Relaxed crystal structures

Lu3GeV8O24 (P1), relaxed in HSE06:
{"group": "P1", "cell": {"a": 10.191, "b": 7.164, "c": 6.794, "alpha": 107.83, "beta": 114.83, "gamma": 68.96}, "sites": [["Ge", "1a", 0.0067, 0.0023, -0.0244], ["Lu", "1a", 0.4742, -0.0107, -0.0375], ["Lu", "1a", 0.2112, 0.5227, -0.0305], ["Lu", "1a", 0.7856, 0.4752, 0.0391], ["V", "1a", 0.131, 0.1038, 0.64], ["V", "1a", 0.8551, 0.8984, 0.3386], ["V", "1a", 0.6451, 0.0783, 0.6163], ["V", "1a", 0.3647, 0.9249, 0.3817], ["V", "1a", 0.4021, 0.5915, 0.6441], ["V", "1a", 0.5975, 0.3991, 0.3531], ["V", "1a", 0.8652, 0.5988, 0.6261], ["V", "1a", 0.1309, 0.4041, 0.3842], ["O", "1a", 0.0258, 0.0116, 0.7194], ["O", "1a", 0.9749, 0.9917, 0.3138], ["O", "1a", 0.5311, 0.0094, 0.691], ["O", "1a", 0.4714, 0.9839, 0.2879], ["O", "1a", 0.2758, 0.5261, 0.6943], ["O", "1a", 0.7271, 0.4757, 0.32], ["O", "1a", 0.7764, 0.5278, 0.7337], ["O", "1a", 0.2255, 0.4836, 0.2911], ["O", "1a", 0.2305, 0.1537, 0.4717], ["O", "1a", 0.7739, 0.8422, 0.5265], ["O", "1a", 0.719, 0.1522, 0.4224], ["O", "1a", 0.306, 0.857, 0.6271], ["O", "1a", 0.4643, 0.6395, 0.4163], ["O", "1a", 0.529, 0.3543, 0.5671], ["O", "1a", 0.9499, 0.6277, 0.343], ["O", "1a", 0.0439, 0.3902, 0.6291], ["O", "1a", 0.2531, 0.1886, 0.9059], ["O", "1a", 0.7302, 0.8512, 0.0912], ["O", "1a", 0.7937, 0.1433, 0.8792], ["O", "1a", 0.2093, 0.8615, 0.1212], ["O", "1a", 0.5252, 0.6435, 0.8984], ["O", "1a", 0.4919, 0.3231, 0.0998], ["O", "1a", 0.9876, 0.7392, 0.8844], ["O", "1a", 0.0128, 0.265, 0.1241]]}

LuV2O6 (P-1), relaxed in HSE06:
{"group": "P-1", "cell": {"a": 6.773, "b": 7.181, "c": 9.778, "alpha": 98.58, "beta": 106.78, "gamma": 106.45}, "sites": [["Lu", "2i", 0.1127, 0.2526, 0.0853], ["Lu", "2i", 0.3856, 0.7678, 0.3444], ["V", "2i", 0.1209, 0.3497, 0.4755], ["V", "2i", 0.1251, 0.154, 0.7502], ["V", "2i", 0.3648, 0.8341, 0.7262], ["V", "2i", 0.3874, 0.6608, 0.0055], ["O", "2i", 0.0112, 0.9524, 0.1291], ["O", "2i", 0.0661, 0.771, 0.352], ["O", "2i", 0.0749, 0.8847, 0.6419], ["O", "2i", 0.1583, 0.5909, 0.6026], ["O", "2i", 0.207, 0.7432, 0.8926], ["O", "2i", 0.2364, 0.5811, 0.125], ["O", "2i", 0.2551, 0.4377, 0.3698], ["O", "2i", 0.2934, 0.2735, 0.6008], ["O", "2i", 0.3161, 0.377, 0.9207], ["O", "2i", 0.4344, 0.0972, 0.8201], ["O", "2i", 0.4547, 0.2412, 0.159], ["O", "2i", 0.4818, 0.8912, 0.6004]]}

Lu3V8SiO24 (P1), relaxed in HSE06:
{"group": "P1", "cell": {"a": 10.199, "b": 7.143, "c": 6.852, "alpha": 108.33, "beta": 115.47, "gamma": 68.41}, "sites": [["Si", "1a", 0.0108, 0.0017, -0.0335], ["Lu", "1a", 0.4766, -0.0106, -0.0377], ["Lu", "1a", 0.2103, 0.5312, -0.0308], ["Lu", "1a", 0.787, 0.4596, 0.0417], ["V", "1a", 0.1307, 0.1064, 0.6472], ["V", "1a", 0.8548, 0.8924, 0.3372], ["V", "1a", 0.648, 0.0743, 0.6161], ["V", "1a", 0.3627, 0.9278, 0.38], ["V", "1a", 0.4021, 0.5923, 0.6469], ["V", "1a", 0.5975, 0.398, 0.3557], ["V", "1a", 0.8646, 0.6007, 0.637], ["V", "1a", 0.1321, 0.399, 0.3782], ["O", "1a", 0.0324, 0.0162, 0.7402], ["O", "1a", 0.9771, 0.9915, 0.3345], ["O", "1a", 0.5332, 0.007, 0.6887], ["O", "1a", 0.4682, 0.9828, 0.2837], ["O", "1a", 0.2738, 0.5261, 0.6893], ["O", "1a", 0.7303, 0.4726, 0.3308], ["O", "1a", 0.7808, 0.5304, 0.7504], ["O", "1a", 0.2226, 0.4783, 0.2817], ["O", "1a", 0.232, 0.1551, 0.4797], ["O", "1a", 0.7738, 0.8354, 0.5194], ["O", "1a", 0.718, 0.1494, 0.4247], ["O", "1a", 0.306, 0.8579, 0.6321], ["O", "1a", 0.4603, 0.6396, 0.4149], ["O", "1a", 0.5313, 0.3543, 0.5705], ["O", "1a", 0.9497, 0.6182, 0.3315], ["O", "1a", 0.0427, 0.3941, 0.6379], ["O", "1a", 0.2563, 0.1941, 0.9084], ["O", "1a", 0.7303, 0.8548, 0.0877], ["O", "1a", 0.8049, 0.1287, 0.8763], ["O", "1a", 0.2006, 0.8736, 0.1187], ["O", "1a", 0.5256, 0.6414, 0.9025], ["O", "1a", 0.4954, 0.3234, 0.0994], ["O", "1a", 0.9869, 0.7568, 0.8851], ["O", "1a", 0.0156, 0.2443, 0.1241]]}

Lu3TaV7SiO24 (P1), relaxed in HSE06:
{"group": "P1", "cell": {"a": 10.346, "b": 7.179, "c": 6.952, "alpha": 108.85, "beta": 116.31, "gamma": 67.93}, "sites": [["Si", "1a", -0.0004, -0.003, 0.0441], ["Lu", "1a", 0.4787, -0.0154, -0.0383], ["Lu", "1a", 0.207, 0.5319, -0.0484], ["Lu", "1a", 0.7848, 0.4684, 0.047], ["V", "1a", 0.1349, 0.111, 0.6356], ["Ta", "1a", 0.867, 0.9013, 0.3607], ["V", "1a", 0.648, 0.0772, 0.6255], ["V", "1a", 0.3632, 0.9269, 0.3793], ["V", "1a", 0.4009, 0.5918, 0.642], ["V", "1a", 0.5955, 0.4033, 0.3574], ["V", "1a", 0.8607, 0.5991, 0.6482], ["V", "1a", 0.1378, 0.3962, 0.3577], ["O", "1a", 0.0234, -0.0017, 0.6573], ["O", "1a", 0.9752, 1.0005, 0.2692], ["O", "1a", 0.5328, 0.0108, 0.6897], ["O", "1a", 0.4628, 0.9796, 0.2786], ["O", "1a", 0.2672, 0.5297, 0.6704], ["O", "1a", 0.7298, 0.4737, 0.3357], ["O", "1a", 0.775, 0.5279, 0.752], ["O", "1a", 0.2234, 0.4759, 0.2609], ["O", "1a", 0.2312, 0.1612, 0.472], ["O", "1a", 0.7746, 0.8346, 0.5312], ["O", "1a", 0.7171, 0.1555, 0.4341], ["O", "1a", 0.3114, 0.8583, 0.625], ["O", "1a", 0.4642, 0.6403, 0.4179], ["O", "1a", 0.5269, 0.3537, 0.565], ["O", "1a", 0.9582, 0.61, 0.3296], ["O", "1a", 0.0367, 0.4002, 0.6457], ["O", "1a", 0.2578, 0.1933, 0.8982], ["O", "1a", 0.7201, 0.8405, 0.0935], ["O", "1a", 0.799, 0.1303, 0.8894], ["O", "1a", 0.1973, 0.8696, 0.1279], ["O", "1a", 0.5187, 0.6355, 0.8996], ["O", "1a", 0.4962, 0.3231, 0.1033], ["O", "1a", 0.9831, 0.7575, 0.8927], ["O", "1a", 0.0147, 0.2438, 0.1108]]}

Lu3TaV7SiO24 (P1), relaxed in HSE06:
{"group": "P1", "cell": {"a": 10.246, "b": 7.185, "c": 7.52, "alpha": 84.69, "beta": 121.5, "gamma": 69.72}, "sites": [["Si", "1a", 0.0505, -0.0341, 0.0332], ["Lu", "1a", 0.4718, 0.0043, 0.9684], ["Lu", "1a", 0.2052, 0.5399, 0.9496], ["Lu", "1a", 0.7933, 0.4739, 0.0496], ["V", "1a", 0.0425, 0.2597, 0.6606], ["Ta", "1a", 0.962, 0.7311, 0.3681], ["V", "1a", 0.5451, 0.2901, 0.6344], ["V", "1a", 0.4679, 0.7293, 0.3859], ["V", "1a", 0.3228, 0.7777, 0.648], ["V", "1a", 0.6791, 0.2313, 0.3506], ["V", "1a", 0.7862, 0.7948, 0.6313], ["V", "1a", 0.2157, 0.2153, 0.3731], ["O", "1a", 0.9755, 0.1368, 0.7762], ["O", "1a", 0.0412, 0.8532, 0.2382], ["O", "1a", 0.4285, 0.1947, 0.6765], ["O", "1a", 0.5665, 0.8302, 0.3114], ["O", "1a", 0.181, 0.6793, 0.6594], ["O", "1a", 0.8111, 0.3192, 0.3401], ["O", "1a", 0.712, 0.657, 0.7177], ["O", "1a", 0.2699, 0.3529, 0.2602], ["O", "1a", 0.3592, 0.9264, 0.4693], ["O", "1a", 0.6456, 0.0884, 0.5499], ["O", "1a", 0.8205, 0.9486, 0.4275], ["O", "1a", 0.2015, 0.0567, 0.6271], ["O", "1a", 0.5712, 0.4371, 0.4138], ["O", "1a", 0.4151, 0.5667, 0.5538], ["O", "1a", 0.0357, 0.4435, 0.3619], ["O", "1a", 0.9551, 0.5647, 0.6237], ["O", "1a", 0.2351, 0.2381, 0.9014], ["O", "1a", 0.7494, 0.7894, 0.1031], ["O", "1a", 0.7065, 0.2492, 0.882], ["O", "1a", 0.2531, 0.8036, 0.1184], ["O", "1a", 0.4996, 0.6908, 0.9095], ["O", "1a", 0.5184, 0.2787, 0.0955], ["O", "1a", 0.97, 0.8046, 0.8836], ["O", "1a", 0.0362, 0.1847, 0.1247]]}

Lu3TiV7PO24 (P1), relaxed in HSE06:
{"group": "P1", "cell": {"a": 10.159, "b": 7.209, "c": 7.479, "alpha": 84.38, "beta": 121.67, "gamma": 68.9}, "sites": [["P", "1a", -0.0058, 0.0081, 0.9942], ["Lu", "1a", 0.4813, 0.0014, 0.9704], ["Lu", "1a", 0.2051, 0.5584, 0.956], ["Lu", "1a", 0.7955, 0.4655, 0.0541], ["V", "1a", 0.0449, 0.2795, 0.6597], ["V", "1a", 0.9582, 0.7319, 0.3472], ["Ti", "1a", 0.5483, 0.2769, 0.6088], ["V", "1a", 0.4415, 0.7308, 0.3587], ["V", "1a", 0.3249, 0.772, 0.6584], ["V", "1a", 0.6763, 0.2251, 0.3177], ["V", "1a", 0.776, 0.7937, 0.6109], ["V", "1a", 0.2182, 0.2136, 0.3797], ["O", "1a", 0.9735, 0.1588, 0.7759], ["O", "1a", 0.0245, 0.8535, 0.2216], ["O", "1a", 0.432, 0.1807, 0.6691], ["O", "1a", 0.5608, 0.8149, 0.309], ["O", "1a", 0.1992, 0.6697, 0.6585], ["O", "1a", 0.8057, 0.3332, 0.3436], ["O", "1a", 0.7356, 0.6477, 0.7407], ["O", "1a", 0.2464, 0.3715, 0.2447], ["O", "1a", 0.3571, 0.9206, 0.4735], ["O", "1a", 0.6244, 0.0892, 0.4897], ["O", "1a", 0.8246, 0.9516, 0.404], ["O", "1a", 0.2111, 0.0372, 0.6428], ["O", "1a", 0.507, 0.4558, 0.3245], ["O", "1a", 0.4509, 0.5625, 0.59], ["O", "1a", 0.039, 0.4289, 0.3806], ["O", "1a", 0.961, 0.5743, 0.6268], ["O", "1a", 0.244, 0.2492, 0.9026], ["O", "1a", 0.7559, 0.7716, 0.1067], ["O", "1a", 0.7743, 0.1736, 0.8711], ["O", "1a", 0.2141, 0.836, 0.1044], ["O", "1a", 0.5004, 0.6839, 0.9234], ["O", "1a", 0.5379, 0.2736, 0.0502], ["O", "1a", 0.9551, 0.8341, 0.8609], ["O", "1a", 0.0322, 0.1781, 0.132]]}

Lu3V8PO24 (P1), relaxed in HSE06:
{"group": "P1", "cell": {"a": 10.147, "b": 7.226, "c": 7.454, "alpha": 84.11, "beta": 121.75, "gamma": 68.89}, "sites": [["P", "1a", -0.0039, 0.005, 0.9933], ["Lu", "1a", 0.4856, 0.0049, 0.9795], ["Lu", "1a", 0.2134, 0.5535, 0.9572], ["Lu", "1a", 0.7843, 0.4585, 0.0368], ["V", "1a", 0.0445, 0.2807, 0.6553], ["V", "1a", 0.9502, 0.7292, 0.3348], ["V", "1a", 0.5468, 0.2792, 0.609], ["V", "1a", 0.4474, 0.7302, 0.3721], ["V", "1a", 0.3295, 0.772, 0.6682], ["V", "1a", 0.6702, 0.2274, 0.3181], ["V", "1a", 0.7808, 0.7938, 0.6117], ["V", "1a", 0.2138, 0.2145, 0.3752], ["O", "1a", 0.976, 0.1575, 0.7761], ["O", "1a", 0.0184, 0.8513, 0.2116], ["O", "1a", 0.4335, 0.1937, 0.6691], ["O", "1a", 0.5603, 0.8167, 0.3114], ["O", "1a", 0.1946, 0.6793, 0.6496], ["O", "1a", 0.8002, 0.3308, 0.3392], ["O", "1a", 0.747, 0.6399, 0.744], ["O", "1a", 0.2417, 0.3728, 0.2394], ["O", "1a", 0.3641, 0.9211, 0.4841], ["O", "1a", 0.6296, 0.0868, 0.4997], ["O", "1a", 0.8025, 0.9581, 0.3723], ["O", "1a", 0.2135, 0.0446, 0.641], ["O", "1a", 0.5099, 0.4524, 0.3452], ["O", "1a", 0.477, 0.5583, 0.6281], ["O", "1a", 0.0316, 0.4274, 0.3718], ["O", "1a", 0.9616, 0.5792, 0.6149], ["O", "1a", 0.2415, 0.2489, 0.9026], ["O", "1a", 0.75, 0.7671, 0.0903], ["O", "1a", 0.7743, 0.1793, 0.8691], ["O", "1a", 0.2188, 0.8317, 0.1148], ["O", "1a", 0.4918, 0.69, 0.9407], ["O", "1a", 0.5132, 0.2986, 0.0464], ["O", "1a", 0.9605, 0.834, 0.8549], ["O", "1a", 0.0334, 0.1736, 0.1344]]}

Lu3V7WSiO24 (P1), relaxed in HSE06:
{"group": "P1", "cell": {"a": 10.194, "b": 7.285, "c": 7.516, "alpha": 83.53, "beta": 122.11, "gamma": 69.55}, "sites": [["Si", "1a", -0.0052, 0.0023, -0.0087], ["Lu", "1a", 0.4668, 0.0049, 0.9685], ["Lu", "1a", 0.2073, 0.5572, 0.966], ["Lu", "1a", 0.748, 0.4254, -0.0141], ["V", "1a", 0.0448, 0.2753, 0.6565], ["W", "1a", 0.9628, 0.7247, 0.3694], ["V", "1a", 0.5322, 0.2687, 0.5881], ["V", "1a", 0.4469, 0.7229, 0.3649], ["V", "1a", 0.3295, 0.7708, 0.6541], ["V", "1a", 0.6829, 0.229, 0.3257], ["V", "1a", 0.7784, 0.7908, 0.6234], ["V", "1a", 0.2089, 0.2078, 0.3767], ["O", "1a", 0.9712, 0.1597, 0.7641], ["O", "1a", 0.0378, 0.8424, 0.2425], ["O", "1a", 0.4416, 0.1692, 0.6776], ["O", "1a", 0.5642, 0.8105, 0.3149], ["O", "1a", 0.1907, 0.6682, 0.6656], ["O", "1a", 0.8094, 0.3346, 0.3321], ["O", "1a", 0.7392, 0.6462, 0.7566], ["O", "1a", 0.2639, 0.3561, 0.2699], ["O", "1a", 0.3542, 0.92, 0.4633], ["O", "1a", 0.6311, 0.083, 0.4903], ["O", "1a", 0.8468, 0.9507, 0.4312], ["O", "1a", 0.2068, 0.0531, 0.6337], ["O", "1a", 0.5117, 0.4489, 0.3233], ["O", "1a", 0.4757, 0.5404, 0.6154], ["O", "1a", 0.0494, 0.4421, 0.3951], ["O", "1a", 0.9493, 0.5774, 0.6137], ["O", "1a", 0.2411, 0.2553, 0.9042], ["O", "1a", 0.7517, 0.8041, 0.1168], ["O", "1a", 0.763, 0.1721, 0.8564], ["O", "1a", 0.2253, 0.8245, 0.1094], ["O", "1a", 0.5034, 0.6947, 0.9228], ["O", "1a", 0.5569, 0.2584, 0.061], ["O", "1a", 0.9599, 0.8152, 0.8681], ["O", "1a", 0.0242, 0.1894, 0.1309]]}

Lu3V7SbSiO24 (P1), relaxed in HSE06:
{"group": "P1", "cell": {"a": 10.304, "b": 7.232, "c": 7.602, "alpha": 85.46, "beta": 123.65, "gamma": 68.82}, "sites": [["Si", "1a", 1.0026, -0.0011, 0.9933], ["Lu", "1a", 0.5292, 0.0012, 1.0262], ["Lu", "1a", 0.249, 0.5494, 1.0012], ["Lu", "1a", 0.7974, 0.4493, 0.0242], ["V", "1a", 0.0417, 0.2657, 0.658], ["V", "1a", 0.9541, 0.7369, 0.324], ["Sb", "1a", 0.5292, 0.2879, 0.5915], ["V", "1a", 0.4579, 0.742, 0.3907], ["V", "1a", 0.2956, 0.7924, 0.6495], ["V", "1a", 0.6943, 0.2307, 0.3467], ["V", "1a", 0.7878, 0.7832, 0.6102], ["V", "1a", 0.2132, 0.2148, 0.3871], ["O", "1a", 0.954, 0.1527, 0.7371], ["O", "1a", 0.0288, 0.8537, 0.226], ["O", "1a", 0.4268, 0.1774, 0.687], ["O", "1a", 0.551, 0.8317, 0.3056], ["O", "1a", 0.1765, 0.678, 0.6513], ["O", "1a", 0.8085, 0.3352, 0.3173], ["O", "1a", 0.7206, 0.6535, 0.7097], ["O", "1a", 0.296, 0.3488, 0.288], ["O", "1a", 0.3524, 0.9225, 0.4888], ["O", "1a", 0.6482, 0.078, 0.5161], ["O", "1a", 0.795, 0.9386, 0.3606], ["O", "1a", 0.1454, 0.0703, 0.5589], ["O", "1a", 0.5322, 0.4625, 0.3719], ["O", "1a", 0.4625, 0.5605, 0.6336], ["O", "1a", 0.0499, 0.443, 0.3542], ["O", "1a", 0.95, 0.5387, 0.6078], ["O", "1a", 0.2387, 0.196, 0.894], ["O", "1a", 0.7547, 0.7557, 0.0768], ["O", "1a", 0.7693, 0.1845, 0.8766], ["O", "1a", 0.2316, 0.823, 0.1225], ["O", "1a", 0.4419, 0.7465, 0.9142], ["O", "1a", 0.4982, 0.3043, 0.0704], ["O", "1a", 0.97, 0.8035, 0.8607], ["O", "1a", 0.0433, 0.1914, 0.1123]]}

Lu3TaV7SiO24 (P1), relaxed in HSE06:
{"group": "P1", "cell": {"a": 10.214, "b": 7.142, "c": 7.679, "alpha": 85.74, "beta": 121.99, "gamma": 67.96}, "sites": [["V", "1a", 0.01, 0.995, 0.01], ["Lu", "1a", 0.4668, -0.0083, 0.9412], ["Lu", "1a", 0.2516, 0.5466, 0.9844], ["Lu", "1a", 0.7918, 0.4689, 0.0248], ["V", "1a", 0.0469, 0.2654, 0.6471], ["Ta", "1a", 0.9628, 0.7191, 0.3661], ["Si", "1a", 0.57, 0.2558, 0.6619], ["V", "1a", 0.4637, 0.7317, 0.3601], ["V", "1a", 0.3158, 0.7542, 0.6167], ["V", "1a", 0.6736, 0.2392, 0.3142], ["V", "1a", 0.7772, 0.8042, 0.6066], ["V", "1a", 0.2336, 0.2141, 0.3707], ["O", "1a", 0.9573, 0.172, 0.7284], ["O", "1a", 0.0671, 0.8344, 0.2766], ["O", "1a", 0.4431, 0.1755, 0.6709], ["O", "1a", 0.5528, 0.8553, 0.2927], ["O", "1a", 0.1893, 0.6466, 0.6628], ["O", "1a", 0.8121, 0.3061, 0.3041], ["O", "1a", 0.7128, 0.6611, 0.6975], ["O", "1a", 0.2673, 0.354, 0.2385], ["O", "1a", 0.3553, 0.9139, 0.4613], ["O", "1a", 0.6395, 0.1256, 0.5316], ["O", "1a", 0.8266, 0.9422, 0.4282], ["O", "1a", 0.1967, 0.0411, 0.6277], ["O", "1a", 0.5245, 0.4881, 0.28], ["O", "1a", 0.4563, 0.5223, 0.5563], ["O", "1a", 0.047, 0.427, 0.3619], ["O", "1a", 0.9203, 0.5621, 0.5609], ["O", "1a", 0.2199, 0.2544, 0.8779], ["O", "1a", 0.7507, 0.7838, 0.0913], ["O", "1a", 0.7521, 0.1986, 0.8962], ["O", "1a", 0.2451, 0.8238, 0.1014], ["O", "1a", 0.4963, 0.6759, 0.8775], ["O", "1a", 0.5261, 0.2446, 0.0702], ["O", "1a", 0.9695, 0.792, 0.8649], ["O", "1a", 0.041, 0.2012, 0.1115]]}

Lu3GeV7WO24 (P1), relaxed in HSE06:
{"group": "P1", "cell": {"a": 10.22, "b": 7.301, "c": 7.581, "alpha": 83.96, "beta": 122.6, "gamma": 69.57}, "sites": [["Ge", "1a", -0.0001, 0.0009, -0.0031], ["Lu", "1a", 0.4664, 0.0027, 0.9682], ["Lu", "1a", 0.2205, 0.5435, 0.977], ["Lu", "1a", 0.7464, 0.4418, -0.0173], ["V", "1a", 0.0424, 0.2753, 0.6483], ["W", "1a", 0.9647, 0.7219, 0.3769], ["V", "1a", 0.5327, 0.2701, 0.595], ["V", "1a", 0.4574, 0.7225, 0.3754], ["V", "1a", 0.323, 0.7733, 0.6454], ["V", "1a", 0.6842, 0.2298, 0.3334], ["V", "1a", 0.7799, 0.7913, 0.62], ["V", "1a", 0.214, 0.2092, 0.3831], ["O", "1a", 0.9594, 0.1649, 0.7422], ["O", "1a", 0.0544, 0.8362, 0.2723], ["O", "1a", 0.444, 0.1693, 0.6855], ["O", "1a", 0.5638, 0.8191, 0.3111], ["O", "1a", 0.1917, 0.6652, 0.6752], ["O", "1a", 0.8078, 0.3318, 0.3223], ["O", "1a", 0.7259, 0.6499, 0.7317], ["O", "1a", 0.2769, 0.3504, 0.2834], ["O", "1a", 0.3532, 0.9212, 0.4623], ["O", "1a", 0.6409, 0.0824, 0.5078], ["O", "1a", 0.8431, 0.947, 0.4312], ["O", "1a", 0.205, 0.0553, 0.6283], ["O", "1a", 0.5244, 0.4474, 0.34], ["O", "1a", 0.4722, 0.5432, 0.6146], ["O", "1a", 0.0536, 0.441, 0.3994], ["O", "1a", 0.9472, 0.5755, 0.6072], ["O", "1a", 0.2371, 0.2499, 0.9028], ["O", "1a", 0.7571, 0.7982, 0.1152], ["O", "1a", 0.7582, 0.1802, 0.8665], ["O", "1a", 0.2389, 0.8143, 0.1132], ["O", "1a", 0.498, 0.6979, 0.9157], ["O", "1a", 0.5443, 0.2586, 0.0727], ["O", "1a", 0.9674, 0.7939, 0.8774], ["O", "1a", 0.025, 0.2069, 0.131]]}

Lu3V7SbSiO24 (P1), relaxed in HSE06:
{"group": "P1", "cell": {"a": 10.243, "b": 7.204, "c": 7.508, "alpha": 84.96, "beta": 121.98, "gamma": 69.71}, "sites": [["Si", "1a", 0.0506, -0.0357, 0.0396], ["Lu", "1a", 0.4707, 0.0019, 0.9665], ["Lu", "1a", 0.2069, 0.5392, 0.9565], ["Lu", "1a", 0.7909, 0.4741, 0.0469], ["V", "1a", 0.0414, 0.2583, 0.6601], ["Sb", "1a", 0.9643, 0.7277, 0.3778], ["V", "1a", 0.5444, 0.2897, 0.6324], ["V", "1a", 0.4695, 0.7284, 0.3866], ["V", "1a", 0.3146, 0.7826, 0.6335], ["V", "1a", 0.6794, 0.2321, 0.349], ["V", "1a", 0.784, 0.7976, 0.6316], ["V", "1a", 0.2163, 0.2167, 0.3744], ["O", "1a", 0.9763, 0.1348, 0.7768], ["O", "1a", 0.0592, 0.8525, 0.2641], ["O", "1a", 0.4293, 0.1944, 0.6779], ["O", "1a", 0.5669, 0.831, 0.3117], ["O", "1a", 0.1788, 0.6741, 0.6606], ["O", "1a", 0.8115, 0.3187, 0.3386], ["O", "1a", 0.7113, 0.6569, 0.7163], ["O", "1a", 0.2728, 0.3529, 0.2643], ["O", "1a", 0.3597, 0.9277, 0.4679], ["O", "1a", 0.644, 0.0896, 0.5464], ["O", "1a", 0.8243, 0.9488, 0.4344], ["O", "1a", 0.2002, 0.0574, 0.6252], ["O", "1a", 0.5701, 0.4381, 0.4093], ["O", "1a", 0.4187, 0.5652, 0.5546], ["O", "1a", 0.0364, 0.4414, 0.3629], ["O", "1a", 0.9514, 0.5678, 0.6199], ["O", "1a", 0.2349, 0.2399, 0.9015], ["O", "1a", 0.75, 0.7861, 0.1043], ["O", "1a", 0.7095, 0.2443, 0.882], ["O", "1a", 0.2528, 0.8038, 0.1184], ["O", "1a", 0.4935, 0.6933, 0.8997], ["O", "1a", 0.519, 0.2772, 0.0925], ["O", "1a", 0.9684, 0.8048, 0.8916], ["O", "1a", 0.0355, 0.1874, 0.1235]]}

Lu3GeV7WO24 (P1), relaxed in HSE06:
{"group": "P1", "cell": {"a": 10.202, "b": 7.189, "c": 7.706, "alpha": 85.16, "beta": 121.61, "gamma": 68.42}, "sites": [["V", "1a", 0.01, 0.995, 0.005], ["Lu", "1a", 0.4683, 0.9848, 0.9598], ["Lu", "1a", 0.2545, 0.5368, 0.9962], ["Lu", "1a", 0.8032, 0.4585, 0.038], ["V", "1a", 0.052, 0.2593, 0.6545], ["W", "1a", 0.9691, 0.7142, 0.378], ["Ge", "1a", 0.5698, 0.2497, 0.6656], ["V", "1a", 0.4631, 0.7264, 0.3647], ["V", "1a", 0.3231, 0.7521, 0.6319], ["V", "1a", 0.6804, 0.2325, 0.3264], ["V", "1a", 0.7889, 0.7848, 0.6218], ["V", "1a", 0.2345, 0.208, 0.3767], ["O", "1a", 0.961, 0.169, 0.735], ["O", "1a", 0.0567, 0.8286, 0.2799], ["O", "1a", 0.4424, 0.1565, 0.687], ["O", "1a", 0.561, 0.8431, 0.3061], ["O", "1a", 0.1901, 0.641, 0.6677], ["O", "1a", 0.8193, 0.3009, 0.3165], ["O", "1a", 0.7164, 0.6534, 0.7107], ["O", "1a", 0.2918, 0.3353, 0.2664], ["O", "1a", 0.3523, 0.9087, 0.4626], ["O", "1a", 0.6588, 0.1028, 0.5434], ["O", "1a", 0.8411, 0.9288, 0.4359], ["O", "1a", 0.1979, 0.0374, 0.6346], ["O", "1a", 0.5353, 0.473, 0.3004], ["O", "1a", 0.4476, 0.5328, 0.5575], ["O", "1a", 0.0567, 0.4312, 0.378], ["O", "1a", 0.9259, 0.5546, 0.5668], ["O", "1a", 0.2237, 0.2494, 0.8853], ["O", "1a", 0.7623, 0.7755, 0.1172], ["O", "1a", 0.7619, 0.1996, 0.9107], ["O", "1a", 0.2538, 0.8135, 0.1051], ["O", "1a", 0.4997, 0.6746, 0.8897], ["O", "1a", 0.5361, 0.2332, 0.0858], ["O", "1a", 0.9811, 0.7638, 0.8724], ["O", "1a", 0.0473, 0.208, 0.1315]]}
